Relaxed crystal structures

ScZrN (P3m1), relaxed in r2SCAN:
{"group": "P3m1", "cell": {"a": 3.243, "c": 5.351}, "sites": [["Sc", "1a", 0, 0, 0], ["Zr", "1b", "1/3", "2/3", 0.4634], ["N", "1c", "2/3", "1/3", 0.2241]]}

ScZrN (Imma), relaxed in r2SCAN:
{"group": "Imma", "cell": {"a": 6.464, "b": 6.53, "c": 9.211}, "sites": [["Sc", "8h", 0, 0.0136, 0.2443], ["Zr", "8i", 0.2366, 0.25, 0.0084], ["N", "4a", 0, 0, 0], ["N", "4c", 0.25, 0.25, 0.25]]}

ScZrN (R3m), relaxed in r2SCAN:
{"group": "R3m", "cell": {"a": 3.209, "c": 47.261}, "sites": [["Sc", "3a", 0, 0, 0], ["Sc", "3a", 0, 0, 0.3874], ["Sc", "3a", 0, 0, 0.7745], ["Zr", "3a", 0, 0, 0.1628], ["Zr", "3a", 0, 0, 0.8855], ["Zr", "3a", 0, 0, 0.2731], ["N", "3a", 0, 0, 0.6909], ["N", "3a", 0, 0, 0.0796], ["N", "3a", 0, 0, 0.4683]]}

ScZrN (P4/mmm), relaxed in r2SCAN:
{"group": "P4/mmm", "cell": {"a": 3.215, "c": 13.424}, "sites": [["Sc", "1a", 0, 0, 0], ["N", "1c", 0.5, 0.5, 0], ["Sc", "2h", 0.5, 0.5, 0.1605], ["N", "2g", 0, 0, 0.1709], ["Zr", "2g", 0, 0, 0.3368], ["Zr", "1d", 0.5, 0.5, 0.5]]}

ScZrN (I-4m2), relaxed in r2SCAN:
{"group": "I-4m2", "cell": {"a": 4.476, "c": 9.7}, "sites": [["Zr", "4e", 0, 0, 0.2295], ["Sc", "4f", 0, 0.5, 0.0147], ["N", "2a", 0, 0, 0], ["N", "2c", 0, 0.5, 0.25]]}

ScZrN (P63mc), relaxed in r2SCAN:
{"group": "P6_3mc", "cell": {"a": 3.217, "c": 31.32}, "sites": [["Sc", "2b", "1/3", "2/3", 0], ["Sc", "2a", 0, 0, 0.0816], ["Sc", "2b", "1/3", "2/3", 0.6623], ["Zr", "2b", "1/3", "2/3", 0.2447], ["Zr", "2b", "1/3", "2/3", 0.8294], ["Zr", "2b", "1/3", "2/3", 0.41], ["N", "2b", "1/3", "2/3", 0.5355], ["N", "2b", "1/3", "2/3", 0.1192], ["N", "2a", 0, 0, 0.2028]]}

ScZrN (P3m1), relaxed in r2SCAN:
{"group": "P3m1", "cell": {"a": 3.199, "c": 124.955}, "sites": [["Sc", "1a", 0, 0, 0], ["Sc", "1b", "1/3", "2/3", 0.0205], ["Sc", "1c", "2/3", "1/3", 0.041], ["Sc", "1a", 0, 0, 0.0616], ["Sc", "1b", "1/3", "2/3", 0.0823], ["Sc", "1c", "2/3", "1/3", 0.103], ["Sc", "1a", 0, 0, 0.1237], ["Sc", "1b", "1/3", "2/3", 0.1444], ["Sc", "1c", "2/3", "1/3", 0.1651], ["Sc", "1a", 0, 0, 0.1859], ["Sc", "1b", "1/3", "2/3", 0.2066], ["Sc", "1c", "2/3", "1/3", 0.2273], ["Sc", "1a", 0, 0, 0.248], ["Sc", "1b", "1/3", "2/3", 0.2688], ["Sc", "1c", "2/3", "1/3", 0.2895], ["Sc", "1a", 0, 0, 0.3102], ["Sc", "1b", "1/3", "2/3", 0.331], ["Sc", "1c", "2/3", "1/3", 0.3517], ["Sc", "1a", 0, 0, 0.3724], ["Sc", "1b", "1/3", "2/3", 0.3932], ["Sc", "1c", "2/3", "1/3", 0.4139], ["Sc", "1a", 0, 0, 0.4346], ["Sc", "1b", "1/3", "2/3", 0.4553], ["Sc", "1c", "2/3", "1/3", 0.4759], ["Zr", "1a", 0, 0, 0.497], ["Zr", "1c", "2/3", "1/3", 0.5183], ["Zr", "1a", 0, 0, 0.5392], ["Zr", "1c", "2/3", "1/3", 0.56], ["Zr", "1a", 0, 0, 0.581], ["Zr", "1c", "2/3", "1/3", 0.6018], ["Zr", "1a", 0, 0, 0.6228], ["Zr", "1c", "2/3", "1/3", 0.6437], ["Zr", "1a", 0, 0, 0.6645], ["Zr", "1c", "2/3", "1/3", 0.6854], ["Zr", "1a", 0, 0, 0.7063], ["Zr", "1c", "2/3", "1/3", 0.7272], ["Zr", "1a", 0, 0, 0.7481], ["Zr", "1c", "2/3", "1/3", 0.769], ["Zr", "1a", 0, 0, 0.7898], ["Zr", "1c", "2/3", "1/3", 0.8107], ["Zr", "1a", 0, 0, 0.8316], ["Zr", "1c", "2/3", "1/3", 0.8525], ["Zr", "1a", 0, 0, 0.8734], ["Zr", "1c", "2/3", "1/3", 0.8943], ["Zr", "1a", 0, 0, 0.9151], ["Zr", "1c", "2/3", "1/3", 0.9361], ["Zr", "1a", 0, 0, 0.957], ["Zr", "1c", "2/3", "1/3", 0.9773], ["N", "1c", "2/3", "1/3", 0.009], ["N", "1a", 0, 0, 0.03], ["N", "1b", "1/3", "2/3", 0.0509], ["N", "1c", "2/3", "1/3", 0.0717], ["N", "1a", 0, 0, 0.0925], ["N", "1b", "1/3", "2/3", 0.1132], ["N", "1c", "2/3", "1/3", 0.134], ["N", "1a", 0, 0, 0.1547], ["N", "1b", "1/3", "2/3", 0.1754], ["N", "1c", "2/3", "1/3", 0.1962], ["N", "1a", 0, 0, 0.2169], ["N", "1b", "1/3", "2/3", 0.2376], ["N", "1c", "2/3", "1/3", 0.2584], ["N", "1a", 0, 0, 0.2791], ["N", "1b", "1/3", "2/3", 0.2999], ["N", "1c", "2/3", "1/3", 0.3206], ["N", "1a", 0, 0, 0.3413], ["N", "1b", "1/3", "2/3", 0.3621], ["N", "1c", "2/3", "1/3", 0.3828], ["N", "1a", 0, 0, 0.4035], ["N", "1b", "1/3", "2/3", 0.4243], ["N", "1c", "2/3", "1/3", 0.445], ["N", "1a", 0, 0, 0.4658], ["N", "1b", "1/3", "2/3", 0.4866]]}

ScZrN (Cm), relaxed in r2SCAN:
{"group": "Cm", "cell": {"a": 5.554, "b": 9.618, "c": 36.542, "beta": 92.9}, "sites": [["Sc", "2a", 0, 0, 0], ["Sc", "4b", 0.0004, 0.3335, 0], ["Sc", "2a", 0.355, 0, 0.0691], ["Sc", "4b", 0.3574, 0.3326, 0.0691], ["Zr", "2a", 0.7129, 0, 0.1392], ["Sc", "4b", 0.7134, 0.3335, 0.1393], ["Sc", "2a", 0.0704, 0, 0.2103], ["Sc", "4b", 0.0702, 0.3322, 0.2103], ["Zr", "2a", 0.4275, 0, 0.282], ["Sc", "4b", 0.4274, 0.3336, 0.2819], ["Sc", "2a", 0.7843, 0, 0.3533], ["Sc", "4b", 0.7846, 0.3321, 0.3533], ["Zr", "2a", 0.1416, 0, 0.4235], ["Sc", "4b", 0.1411, 0.3335, 0.4235], ["Sc", "2a", 0.4998, 0, 0.4932], ["Sc", "4b", 0.4965, 0.3322, 0.4931], ["Zr", "2a", 0.8563, 0, 0.5698], ["Zr", "4b", 0.8559, 0.3334, 0.5698], ["Zr", "2a", 0.5466, 0, 0.6396], ["Zr", "4b", 0.5466, 0.3333, 0.6396], ["Zr", "2a", 0.9031, 0, 0.7103], ["Zr", "4b", 0.9031, 0.3334, 0.7103], ["Zr", "2a", 0.5948, 0, 0.7823], ["Zr", "4b", 0.5948, 0.3333, 0.7823], ["Zr", "2a", 0.9514, 0, 0.8531], ["Zr", "4b", 0.9513, 0.3333, 0.8531], ["Zr", "2a", 0.6415, 0, 0.9227], ["Zr", "4b", 0.6415, 0.3333, 0.9227], ["N", "2a", 0.6774, 0, 0.0313], ["N", "4b", 0.6774, 0.3333, 0.0314], ["N", "2a", 0.0334, 0, 0.1038], ["N", "4b", 0.0355, 0.334, 0.1039], ["N", "2a", 0.3938, 0, 0.1751], ["N", "4b", 0.3909, 0.3343, 0.1752], ["N", "2a", 0.7465, 0, 0.2465], ["N", "4b", 0.7502, 0.3346, 0.2464], ["N", "2a", 0.108, 0, 0.3168], ["N", "4b", 0.1046, 0.3345, 0.3168], ["N", "2a", 0.4617, 0, 0.3885], ["N", "4b", 0.4634, 0.3339, 0.3884], ["N", "2a", 0.8212, 0, 0.4607], ["N", "4b", 0.8197, 0.3339, 0.4607]]}

ScZrN (P3m1), no spin, relaxed in r2SCAN:
{"group": "P3m1", "cell": {"a": 3.261, "c": 126.321}, "sites": [["Zr", "1a", 0, 0, 0], ["Zr", "1b", "1/3", "2/3", 0.0202], ["Zr", "1c", "2/3", "1/3", 0.0416], ["Zr", "1a", 0, 0, 0.0622], ["Zr", "1b", "1/3", "2/3", 0.0832], ["Zr", "1c", "2/3", "1/3", 0.1039], ["Zr", "1a", 0, 0, 0.1249], ["Zr", "1b", "1/3", "2/3", 0.1457], ["Zr", "1c", "2/3", "1/3", 0.1666], ["Zr", "1a", 0, 0, 0.1874], ["Zr", "1b", "1/3", "2/3", 0.2083], ["Zr", "1c", "2/3", "1/3", 0.2291], ["Zr", "1a", 0, 0, 0.25], ["Zr", "1b", "1/3", "2/3", 0.2709], ["Zr", "1c", "2/3", "1/3", 0.2917], ["Zr", "1a", 0, 0, 0.3126], ["Zr", "1b", "1/3", "2/3", 0.3334], ["Zr", "1c", "2/3", "1/3", 0.3543], ["Zr", "1a", 0, 0, 0.3751], ["Zr", "1b", "1/3", "2/3", 0.396], ["Zr", "1c", "2/3", "1/3", 0.4168], ["Zr", "1a", 0, 0, 0.4377], ["Zr", "1b", "1/3", "2/3", 0.4585], ["Zr", "1c", "2/3", "1/3", 0.4796], ["Sc", "1a", 0, 0, 0.4995], ["Sc", "1c", "2/3", "1/3", 0.5218], ["Sc", "1a", 0, 0, 0.5426], ["Sc", "1c", "2/3", "1/3", 0.5631], ["Sc", "1a", 0, 0, 0.5839], ["Sc", "1c", "2/3", "1/3", 0.6046], ["Sc", "1a", 0, 0, 0.6254], ["Sc", "1c", "2/3", "1/3", 0.6461], ["Sc", "1a", 0, 0, 0.6669], ["Sc", "1c", "2/3", "1/3", 0.6877], ["Sc", "1a", 0, 0, 0.7085], ["Sc", "1c", "2/3", "1/3", 0.7293], ["Sc", "1a", 0, 0, 0.75], ["Sc", "1c", "2/3", "1/3", 0.7708], ["Sc", "1a", 0, 0, 0.7916], ["Sc", "1c", "2/3", "1/3", 0.8124], ["Sc", "1a", 0, 0, 0.8332], ["Sc", "1c", "2/3", "1/3", 0.8539], ["Sc", "1a", 0, 0, 0.8747], ["Sc", "1c", "2/3", "1/3", 0.8955], ["Sc", "1a", 0, 0, 0.9162], ["Sc", "1c", "2/3", "1/3", 0.937], ["Sc", "1a", 0, 0, 0.9577], ["Sc", "1c", "2/3", "1/3", 0.9788], ["N", "1c", "2/3", "1/3", 0.0104], ["N", "1a", 0, 0, 0.031], ["N", "1b", "1/3", "2/3", 0.0518], ["N", "1c", "2/3", "1/3", 0.0727], ["N", "1a", 0, 0, 0.0935], ["N", "1b", "1/3", "2/3", 0.1144], ["N", "1c", "2/3", "1/3", 0.1353], ["N", "1a", 0, 0, 0.1561], ["N", "1b", "1/3", "2/3", 0.177], ["N", "1c", "2/3", "1/3", 0.1978], ["N", "1a", 0, 0, 0.2187], ["N", "1b", "1/3", "2/3", 0.2396], ["N", "1c", "2/3", "1/3", 0.2604], ["N", "1a", 0, 0, 0.2813], ["N", "1b", "1/3", "2/3", 0.3021], ["N", "1c", "2/3", "1/3", 0.323], ["N", "1a", 0, 0, 0.3439], ["N", "1b", "1/3", "2/3", 0.3647], ["N", "1c", "2/3", "1/3", 0.3856], ["N", "1a", 0, 0, 0.4064], ["N", "1b", "1/3", "2/3", 0.4272], ["N", "1c", "2/3", "1/3", 0.4482], ["N", "1a", 0, 0, 0.4689], ["N", "1b", "1/3", "2/3", 0.4898]]}

ScZrN (R-3m), relaxed in r2SCAN:
{"group": "R-3m", "cell": {"a": 3.213, "c": 94.344}, "sites": [["Sc", "6c", 0, 0, 0.0697], ["Sc", "6c", 0, 0, 0.3176], ["Sc", "6c", 0, 0, 0.3761], ["Zr", "6c", 0, 0, 0.1253], ["Zr", "6c", 0, 0, 0.1804], ["Zr", "6c", 0, 0, 0.2361], ["N", "6c", 0, 0, 0.0278], ["N", "6c", 0, 0, 0.2778], ["N", "6c", 0, 0, 0.4166]]}
